Relaxed surfaces of HfSi7Ru8 (Pm-3m)

Miller indices refer to the conventional cell with roughly a = 5.9 Å. A slab's termination, or an adsorbate's site, needn't be the most stable one. Unless it was free, the lattice is the bulk crystal's, which may come from another functional.

A (110) slab (2 Hf, 16 Ru and 14 Si atoms), relaxed in RPBE with the first 16 atoms held:
32
Lattice="5.9843 0 0 0 8.463 0 0 0 21.4065" pbc="T T F"
Hf 0 4.232 6.05
Si 2.992 0 6.163
Si 2.992 4.232 6.172
Si 0 0 6.299
Ru 1.549 2.061 6.388
Ru 4.436 2.061 6.388
Ru 1.549 6.402 6.388
Ru 4.436 6.402 6.388
Ru 1.538 0 8.307
Ru 4.446 0 8.307
Si 0 2.116 8.366
Si 2.992 2.116 8.366
Ru 1.538 4.232 8.425
Ru 4.446 4.232 8.425
Si 0 6.347 8.366
Si 2.992 6.347 8.366
Ru 1.553 2.186 10.422
Ru 4.432 2.186 10.422
Ru 1.553 6.277 10.422
Ru 4.432 6.277 10.422
Hf 0 0 10.484
Si 2.992 0 10.523
Si 0 4.232 10.478
Si 2.992 4.232 10.541
Ru 1.472 4.232 12.459
Ru 4.513 4.232 12.459
Ru 1.583 0 12.57
Ru 4.401 0 12.57
Si 0 2.071 12.551
Si 2.992 2.162 12.614
Si 2.992 6.301 12.614
Si 0 6.392 12.551

A (110) slab (2 Hf, 16 Ru and 14 Si atoms), relaxed in RPBE with the first 16 atoms held:
32
Lattice="5.9843 0 0 0 8.463 0 0 0 21.4065" pbc="T T F"
Ru 1.584 0 6.322
Ru 4.4 0 6.322
Si 0 2.062 6.332
Si 2.992 2.165 6.281
Si 2.992 6.298 6.281
Si 0 6.401 6.332
Ru 1.478 4.232 6.435
Ru 4.507 4.232 6.435
Hf 0 0 8.425
Si 2.992 0 8.425
Ru 1.538 2.175 8.425
Ru 4.446 2.175 8.425
Si 0 4.232 8.425
Si 2.992 4.232 8.425
Ru 1.538 6.288 8.425
Ru 4.446 6.288 8.425
Ru 1.565 0 10.53
Ru 4.419 0 10.53
Si 2.992 2.108 10.51
Ru 1.506 4.232 10.461
Ru 4.479 4.232 10.461
Si 2.992 6.355 10.51
Si 0 2.107 10.579
Si 0 6.357 10.579
Ru 1.554 2.049 12.495
Ru 4.43 2.049 12.495
Ru 1.554 6.414 12.495
Ru 4.43 6.414 12.495
Si 0 0 12.569
Si 2.992 0 12.721
Si 2.992 4.232 12.704
Hf 0 4.232 12.848

A (110) slab with C added as an adsorbate (1 C, 4 Hf, 32 Ru and 28 Si atoms), relaxed in RPBE with the first 32 atoms held:
65
Lattice="5.9843 8.463 0 -5.9843 8.463 0 0 0 21.4065" pbc="T T F"
Si 0 2.062 6.332
Si -2.992 6.298 6.281
Si 2.992 6.298 6.281
Si 0 6.401 6.332
Ru -4.4 8.463 6.322
Ru -1.584 8.463 6.322
Ru 1.584 8.463 6.322
Ru 4.4 8.463 6.322
Si 0 10.525 6.332
Si -2.992 10.628 6.281
Si 2.992 10.628 6.281
Si 0 14.864 6.332
Ru -1.478 4.232 6.435
Ru 1.478 4.232 6.435
Ru -1.478 12.695 6.435
Ru 1.478 12.695 6.435
Hf 0 0 8.425
Ru -1.538 2.175 8.425
Ru 1.538 2.175 8.425
Si -2.992 4.232 8.425
Si 0 4.232 8.425
Si 2.992 4.232 8.425
Ru -4.446 6.288 8.425
Ru -1.538 6.288 8.425
Ru 1.538 6.288 8.425
Ru 4.446 6.288 8.425
Si -2.992 8.463 8.425
Hf 0 8.463 8.425
Si 2.992 8.463 8.425
Ru -1.538 10.638 8.425
Ru 1.538 10.638 8.425
Si 0 12.695 8.425
Ru -1.507 4.171 10.504
Ru 1.509 4.171 10.505
Si -2.993 6.366 10.486
Si 2.993 6.366 10.486
Ru -1.561 8.472 10.524
Ru 1.562 8.472 10.523
Si -2.959 10.583 10.475
Si 2.959 10.583 10.475
Ru -1.504 12.696 10.461
Ru 1.505 12.696 10.461
Si 0 2.121 10.556
Si 0 6.379 10.58
Ru -4.411 8.546 10.56
Ru 4.412 8.547 10.561
Si 0 10.576 10.567
Si 0 14.787 10.557
Ru -4.418 6.409 12.468
Ru -1.585 6.44 12.476
Ru 1.585 6.441 12.476
Ru 4.418 6.409 12.468
Si 0 8.463 12.547
Ru -1.594 10.518 12.488
Ru 1.593 10.517 12.488
Si 0 16.762 12.518
Ru -4.559 10.439 12.676
Ru 4.557 10.44 12.675
Si -2.981 12.705 12.674
Si 2.981 12.704 12.674
Si -2.992 8.46 12.758
Si 2.993 8.46 12.758
Hf 0 12.687 12.845
Hf 0 4.368 12.89
C -0.001 2.273 13.881

A (110) slab with C added as an adsorbate (1 C, 4 Hf, 32 Ru and 28 Si atoms), relaxed in RPBE with the first 32 atoms held:
65
Lattice="5.9843 8.463 0 -5.9843 8.463 0 0 0 21.4065" pbc="T T F"
Si 0 2.062 6.332
Si -2.992 6.298 6.281
Si 2.992 6.298 6.281
Si 0 6.401 6.332
Ru -4.4 8.463 6.322
Ru -1.584 8.463 6.322
Ru 1.584 8.463 6.322
Ru 4.4 8.463 6.322
Si 0 10.525 6.332
Si -2.992 10.628 6.281
Si 2.992 10.628 6.281
Si 0 14.864 6.332
Ru -1.478 4.232 6.435
Ru 1.478 4.232 6.435
Ru -1.478 12.695 6.435
Ru 1.478 12.695 6.435
Hf 0 0 8.425
Ru -1.538 2.175 8.425
Ru 1.538 2.175 8.425
Si -2.992 4.232 8.425
Si 0 4.232 8.425
Si 2.992 4.232 8.425
Ru -4.446 6.288 8.425
Ru -1.538 6.288 8.425
Ru 1.538 6.288 8.425
Ru 4.446 6.288 8.425
Si -2.992 8.463 8.425
Hf 0 8.463 8.425
Si 2.992 8.463 8.425
Ru -1.538 10.638 8.425
Ru 1.538 10.638 8.425
Si 0 12.695 8.425
Ru -1.514 4.223 10.454
Ru 1.484 4.225 10.458
Si -3.022 6.344 10.494
Si 3.004 6.351 10.492
Ru -4.427 8.463 10.538
Ru 1.553 8.463 10.548
Ru 4.41 8.463 10.521
Si -3.022 10.582 10.494
Si 3.004 10.576 10.492
Ru -1.514 12.703 10.454
Ru 1.484 12.701 10.458
Si -0.013 2.117 10.561
Si 0.012 6.351 10.588
Ru -1.559 8.463 10.56
Si 0.012 10.575 10.588
Si -0.013 14.809 10.561
Ru -1.631 6.345 12.462
Ru -4.467 6.415 12.498
Ru 1.62 6.378 12.487
Ru 4.449 6.415 12.491
Ru -4.467 10.511 12.498
Ru 1.62 10.548 12.487
Ru 4.449 10.511 12.491
Ru -1.631 10.581 12.462
Si 5.933 8.463 12.584
Si -2.982 4.241 12.705
Si -2.982 12.685 12.705
C -1.405 8.463 12.793
Si 0.419 8.463 12.763
Si 3.041 8.463 12.78
Hf -0.021 4.262 12.852
Si -3.253 8.463 12.852
Hf -0.021 12.664 12.852

A (110) slab with C added as an adsorbate (1 C, 4 Hf, 32 Ru and 28 Si atoms), relaxed in RPBE with the first 32 atoms held:
65
Lattice="5.9843 8.463 0 -5.9843 8.463 0 0 0 21.4065" pbc="T T F"
Hf 0 4.232 6.05
Hf 0 12.695 6.05
Si -2.992 4.232 6.172
Si 2.992 4.232 6.172
Si -2.992 8.463 6.163
Si 2.992 8.463 6.163
Si 0 0 6.299
Si 0 8.463 6.299
Ru -4.436 6.402 6.388
Ru -1.549 6.402 6.388
Ru 1.549 6.402 6.388
Ru 4.436 6.402 6.388
Ru -4.436 10.524 6.388
Ru -1.549 10.524 6.388
Ru 1.549 10.524 6.388
Ru 4.436 10.524 6.388
Ru -4.446 8.463 8.307
Ru -1.538 8.463 8.307
Ru 1.538 8.463 8.307
Ru 4.446 8.463 8.307
Si 0 2.116 8.366
Ru -1.538 4.232 8.425
Ru 1.538 4.232 8.425
Si -2.992 6.347 8.366
Si 0 6.347 8.366
Si 2.992 6.347 8.366
Si -2.992 10.579 8.366
Si 0 10.579 8.366
Si 2.992 10.579 8.366
Ru -1.538 12.695 8.425
Ru 1.538 12.695 8.425
Si 0 14.81 8.366
Ru -4.431 6.284 10.42
Ru -1.55 6.295 10.393
Ru 1.553 6.28 10.432
Ru 4.429 6.275 10.409
Ru -4.42 10.647 10.428
Ru 1.564 10.645 10.441
Ru -1.546 10.65 10.407
Ru -1.532 2.198 10.455
Si 0.026 4.247 10.477
Si 2.993 4.231 10.53
Hf -5.972 8.456 10.474
Si -2.977 8.463 10.507
Hf 0.002 8.467 10.479
Si 2.977 8.455 10.529
Si -0.011 12.699 10.458
Si 2.971 12.71 10.538
Ru -1.484 4.331 12.43
Ru -1.477 12.68 12.447
Ru 1.498 4.222 12.465
Si -0.045 6.372 12.531
Ru 4.406 8.367 12.544
Ru 1.419 12.72 12.454
Si -2.98 6.286 12.612
Si 3.014 6.305 12.592
Ru -4.356 8.442 12.56
Ru -1.573 8.489 12.566
Ru 1.549 8.456 12.583
Si -0.071 10.538 12.581
Si -2.942 10.631 12.639
Si -0.019 14.877 12.556
Si 0.309 2.055 12.658
Si 2.627 10.632 12.746
C 4.458 10.607 12.71

A (110) slab with O added as an adsorbate (4 Hf, 1 O, 32 Ru and 28 Si atoms), relaxed in RPBE with the first 32 atoms held:
65
Lattice="5.9843 8.463 0 -5.9843 8.463 0 0 0 21.4065" pbc="T T F"
Si 0 2.062 6.332
Si -2.992 6.298 6.281
Si 2.992 6.298 6.281
Si 0 6.401 6.332
Ru -4.4 8.463 6.322
Ru -1.584 8.463 6.322
Ru 1.584 8.463 6.322
Ru 4.4 8.463 6.322
Si 0 10.525 6.332
Si -2.992 10.628 6.281
Si 2.992 10.628 6.281
Si 0 14.864 6.332
Ru -1.478 4.232 6.435
Ru 1.478 4.232 6.435
Ru -1.478 12.695 6.435
Ru 1.478 12.695 6.435
Hf 0 0 8.425
Ru -1.538 2.175 8.425
Ru 1.538 2.175 8.425
Si -2.992 4.232 8.425
Si 0 4.232 8.425
Si 2.992 4.232 8.425
Ru -4.446 6.288 8.425
Ru -1.538 6.288 8.425
Ru 1.538 6.288 8.425
Ru 4.446 6.288 8.425
Si -2.992 8.463 8.425
Hf 0 8.463 8.425
Si 2.992 8.463 8.425
Ru -1.538 10.638 8.425
Ru 1.538 10.638 8.425
Si 0 12.695 8.425
Ru 1.445 4.229 10.434
Ru 1.42 12.692 10.421
Ru -1.588 4.236 10.538
Si -2.982 6.351 10.517
Si 2.982 6.353 10.508
Ru -4.45 8.454 10.533
Ru -1.601 8.464 10.514
Ru 1.527 8.477 10.543
Ru 4.377 8.452 10.496
Si -2.999 10.577 10.511
Si 2.993 10.579 10.51
Ru -1.58 12.696 10.487
Si 0.01 2.118 10.571
Si 0.002 6.353 10.579
Si -0.006 10.572 10.57
Si -0.009 14.814 10.56
Ru -4.415 6.384 12.471
Ru 1.569 6.402 12.485
Ru 4.461 6.442 12.498
Ru -1.501 6.511 12.503
Ru 4.489 10.39 12.482
Ru -4.413 10.503 12.494
Ru -1.525 10.498 12.501
Ru 1.592 10.544 12.491
Si -5.931 8.434 12.58
Si 0.038 8.492 12.58
Si 2.981 4.228 12.673
Si 2.95 8.445 12.729
Si -3.008 8.474 12.7
Si -2.979 4.231 12.823
Hf 0.003 12.692 12.826
Hf -0.006 4.232 12.931
O -1.728 4.622 13.988

A (110) slab with O added as an adsorbate (4 Hf, 1 O, 32 Ru and 28 Si atoms), relaxed in RPBE with the first 32 atoms held:
65
Lattice="5.9843 8.463 0 -5.9843 8.463 0 0 0 21.4065" pbc="T T F"
Si 0 2.062 6.332
Si -2.992 6.298 6.281
Si 2.992 6.298 6.281
Si 0 6.401 6.332
Ru -4.4 8.463 6.322
Ru -1.584 8.463 6.322
Ru 1.584 8.463 6.322
Ru 4.4 8.463 6.322
Si 0 10.525 6.332
Si -2.992 10.628 6.281
Si 2.992 10.628 6.281
Si 0 14.864 6.332
Ru -1.478 4.232 6.435
Ru 1.478 4.232 6.435
Ru -1.478 12.695 6.435
Ru 1.478 12.695 6.435
Hf 0 0 8.425
Ru -1.538 2.175 8.425
Ru 1.538 2.175 8.425
Si -2.992 4.232 8.425
Si 0 4.232 8.425
Si 2.992 4.232 8.425
Ru -4.446 6.288 8.425
Ru -1.538 6.288 8.425
Ru 1.538 6.288 8.425
Ru 4.446 6.288 8.425
Si -2.992 8.463 8.425
Hf 0 8.463 8.425
Si 2.992 8.463 8.425
Ru -1.538 10.638 8.425
Ru 1.538 10.638 8.425
Si 0 12.695 8.425
Ru -1.508 4.218 10.471
Ru 1.505 4.218 10.47
Si -2.986 6.36 10.499
Si 2.986 6.36 10.499
Ru -4.403 8.487 10.53
Ru -1.558 8.484 10.521
Ru 1.557 8.484 10.521
Ru 4.403 8.487 10.529
Si -3.009 10.582 10.523
Si 3.008 10.582 10.523
Ru -1.508 12.685 10.461
Ru 1.505 12.686 10.46
Si 0 2.109 10.551
Si 0 6.377 10.589
Si 0 10.571 10.565
Si 0 14.803 10.561
Ru -4.427 6.397 12.477
Ru 4.427 6.397 12.477
Ru -1.585 6.465 12.489
Ru 1.586 6.464 12.489
Ru -1.581 10.502 12.493
Ru 1.581 10.503 12.493
Si 0 16.787 12.535
Si -2.992 4.236 12.645
Si 2.992 4.235 12.644
Si 0.001 8.455 12.552
Ru -4.542 10.444 12.562
Ru 4.542 10.444 12.562
Si -3.037 8.472 12.744
Si 3.036 8.472 12.745
Hf 0 12.677 12.829
Hf 0 4.307 12.892
O 0 2.702 14.044
